Relaxed surfaces of Ho2TaPt9 (P4/mmm)

Miller indices refer to the conventional cell with roughly a = 4.1 Å, c = 12.2 Å. A slab's termination, or an adsorbate's site, needn't be the most stable one. Unless it was free, the lattice is the bulk crystal's, which may come from another functional.

A (113) slab (8 Ho, 36 Pt and 4 Ta atoms), relaxed in RPBE:
48
Lattice="5.7936 0 0 2.8968 15.0623 0 0 0 22.6139" pbc="T T F"
Ho 5.794 3.31 7.605
Ho 2.896 8.391 7.602
Pt 1.44 5.862 7.742
Pt 4.353 5.863 7.743
Pt 1.512 0.681 7.783
Pt 4.281 0.681 7.783
Pt 2.897 3.227 7.762
Pt 5.793 8.415 7.794
Pt 4.35 11.046 7.847
Pt 7.237 11.046 7.847
Pt 2.897 13.358 7.838
Ta 5.794 13.431 8.033
Ho 5.794 6.675 10.033
Ta 2.897 11.715 10.01
Pt 5.793 1.649 10.083
Ho 2.897 1.652 10.137
Pt 1.435 4.158 10.082
Pt 4.358 4.158 10.082
Pt 2.897 6.786 10.064
Pt 4.33 9.333 10.14
Pt 7.257 9.333 10.14
Pt 5.794 11.703 10.198
Pt 4.332 14.101 10.159
Pt 7.256 14.101 10.159
Pt 2.897 10.065 12.416
Pt 1.436 2.547 12.532
Pt 4.358 2.548 12.532
Ho 2.897 5.054 12.477
Pt 5.794 5.057 12.531
Pt 4.359 7.667 12.455
Pt 7.228 7.667 12.455
Pt 4.361 12.435 12.474
Pt 7.227 12.435 12.474
Pt 5.793 14.982 12.55
Ho 5.793 0.031 12.581
Ta 5.794 10.053 12.604
Ta 2.897 8.337 14.581
Pt 1.512 6.025 14.831
Pt 4.282 6.025 14.831
Pt 5.794 8.41 14.776
Pt 4.341 10.722 14.767
Pt 7.246 10.722 14.767
Pt 2.897 13.353 14.82
Pt 1.44 0.843 14.871
Pt 4.353 0.843 14.872
Pt 2.897 3.479 14.852
Ho 5.793 3.396 15.009
Ho 5.794 13.377 15.012

A (113) slab with H added as an adsorbate (1 H, 8 Ho, 36 Pt and 4 Ta atoms), relaxed in RPBE with the first 24 atoms held:
49
Lattice="5.7936 0 0 2.8968 15.0623 0 0 0 22.6139" pbc="T T F"
Ho 5.794 3.31 6.355
Ho 2.897 8.391 6.352
Pt 1.512 0.681 6.533
Pt 4.281 0.681 6.533
Pt 2.897 3.227 6.512
Pt 1.44 5.862 6.492
Pt 4.353 5.862 6.492
Pt 5.794 8.415 6.544
Pt 4.35 11.046 6.597
Pt 7.238 11.046 6.597
Pt 2.897 13.358 6.588
Ta 5.794 13.431 6.783
Pt 5.794 1.649 8.833
Pt 1.435 4.158 8.832
Pt 4.358 4.158 8.832
Ho 5.794 6.675 8.783
Pt 2.897 6.786 8.814
Ta 2.897 11.715 8.76
Ho 2.897 1.652 8.887
Pt 4.33 9.333 8.89
Pt 7.257 9.333 8.89
Pt 5.794 11.703 8.948
Pt 4.332 14.101 8.909
Pt 7.256 14.101 8.909
Ho 2.895 5.045 11.233
Pt 4.358 7.655 11.201
Pt 7.228 7.655 11.202
Pt 2.896 10.051 11.165
Pt 4.358 12.426 11.223
Pt 7.227 12.426 11.221
Pt 1.437 2.534 11.28
Pt 4.356 2.534 11.279
Pt 5.792 5.051 11.266
Pt 5.792 14.98 11.321
Ho 5.792 0.024 11.358
Ta 5.791 10.044 11.354
Ta 2.898 8.318 13.326
Pt 5.792 8.392 13.524
Pt 4.34 10.699 13.519
Pt 7.245 10.698 13.518
Pt 2.898 3.492 13.613
Pt 1.513 6.019 13.591
Pt 4.283 6.016 13.589
Pt 2.898 13.288 13.562
Pt 1.467 0.818 13.672
Pt 4.323 0.819 13.673
Ho 5.795 3.413 13.712
Ho 5.794 13.335 13.751
H 5.792 1.014 14.677

A (113) slab with H added as an adsorbate (1 H, 8 Ho, 36 Pt and 4 Ta atoms), relaxed in RPBE with the first 24 atoms held:
49
Lattice="5.7936 0 0 2.8968 15.0623 0 0 0 22.6139" pbc="T T F"
Ho 5.794 3.31 6.355
Ho 2.896 8.391 6.352
Pt 1.512 0.681 6.533
Pt 4.281 0.681 6.533
Pt 2.897 3.227 6.512
Pt 1.44 5.862 6.492
Pt 4.353 5.863 6.493
Pt 5.793 8.415 6.544
Pt 4.35 11.046 6.597
Pt 7.237 11.046 6.597
Pt 2.897 13.358 6.588
Ta 5.794 13.431 6.783
Pt 5.793 1.649 8.833
Pt 1.435 4.158 8.832
Pt 4.358 4.158 8.832
Ho 5.794 6.675 8.783
Pt 2.897 6.786 8.814
Ta 2.897 11.715 8.76
Ho 2.897 1.652 8.887
Pt 4.33 9.333 8.89
Pt 7.257 9.333 8.89
Pt 5.794 11.703 8.948
Pt 4.332 14.101 8.909
Pt 7.256 14.101 8.909
Ho 2.895 5.045 11.234
Pt 4.359 7.66 11.202
Pt 7.227 7.661 11.204
Pt 2.897 10.056 11.168
Pt 4.356 12.436 11.224
Pt 7.23 12.435 11.223
Pt 1.433 2.539 11.28
Pt 4.359 2.539 11.281
Pt 5.792 5.055 11.273
Pt 5.792 14.986 11.303
Ho 5.792 0.03 11.352
Ta 5.791 10.053 11.361
Ta 2.899 8.322 13.329
Pt 5.791 8.402 13.526
Pt 4.34 10.716 13.524
Pt 7.246 10.714 13.522
Pt 2.898 3.474 13.612
Pt 1.512 6.021 13.587
Pt 4.283 6.018 13.585
Pt 2.897 13.315 13.613
Pt 1.463 0.854 13.665
Pt 4.329 0.854 13.667
Ho 5.795 3.413 13.738
Ho 5.794 13.351 13.73
H 2.897 15.04 14.46

A (113) slab with H added as an adsorbate (1 H, 8 Ho, 36 Pt and 4 Ta atoms), relaxed in RPBE with the first 24 atoms held:
49
Lattice="5.7936 0 0 2.8968 15.0623 0 0 0 22.6139" pbc="T T F"
Ho 5.794 3.31 6.355
Ho 2.896 8.391 6.352
Pt 1.512 0.681 6.533
Pt 4.281 0.681 6.533
Pt 2.897 3.227 6.512
Pt 1.44 5.862 6.492
Pt 4.353 5.863 6.493
Pt 5.793 8.415 6.544
Pt 4.35 11.046 6.597
Pt 7.237 11.046 6.597
Pt 2.897 13.358 6.588
Ta 5.794 13.431 6.783
Pt 5.793 1.649 8.833
Pt 1.435 4.158 8.832
Pt 4.358 4.158 8.832
Ho 5.794 6.675 8.783
Pt 2.897 6.786 8.814
Ta 2.897 11.715 8.76
Ho 2.897 1.652 8.887
Pt 4.33 9.333 8.89
Pt 7.257 9.333 8.89
Pt 5.794 11.703 8.948
Pt 4.332 14.101 8.909
Pt 7.256 14.101 8.909
Ho 2.898 5.057 11.229
Pt 4.361 7.671 11.202
Pt 7.231 7.672 11.199
Pt 2.903 10.073 11.169
Pt 4.354 12.467 11.239
Pt 7.238 12.452 11.223
Pt 1.435 2.554 11.273
Pt 4.357 2.552 11.272
Pt 5.794 5.066 11.275
Pt 5.794 14.989 11.304
Ho 5.792 0.031 11.355
Ta 5.795 10.06 11.356
Ta 2.897 8.338 13.329
Pt 5.804 8.399 13.522
Pt 4.351 10.711 13.517
Pt 7.245 10.714 13.516
Pt 1.446 0.886 13.607
Pt 4.357 0.899 13.611
Pt 2.9 3.496 13.613
Pt 1.517 6.026 13.582
Pt 4.284 6.031 13.582
Pt 2.904 13.262 13.648
Ho 5.799 3.425 13.747
Ho 5.799 13.381 13.747
H 2.662 13.66 15.171
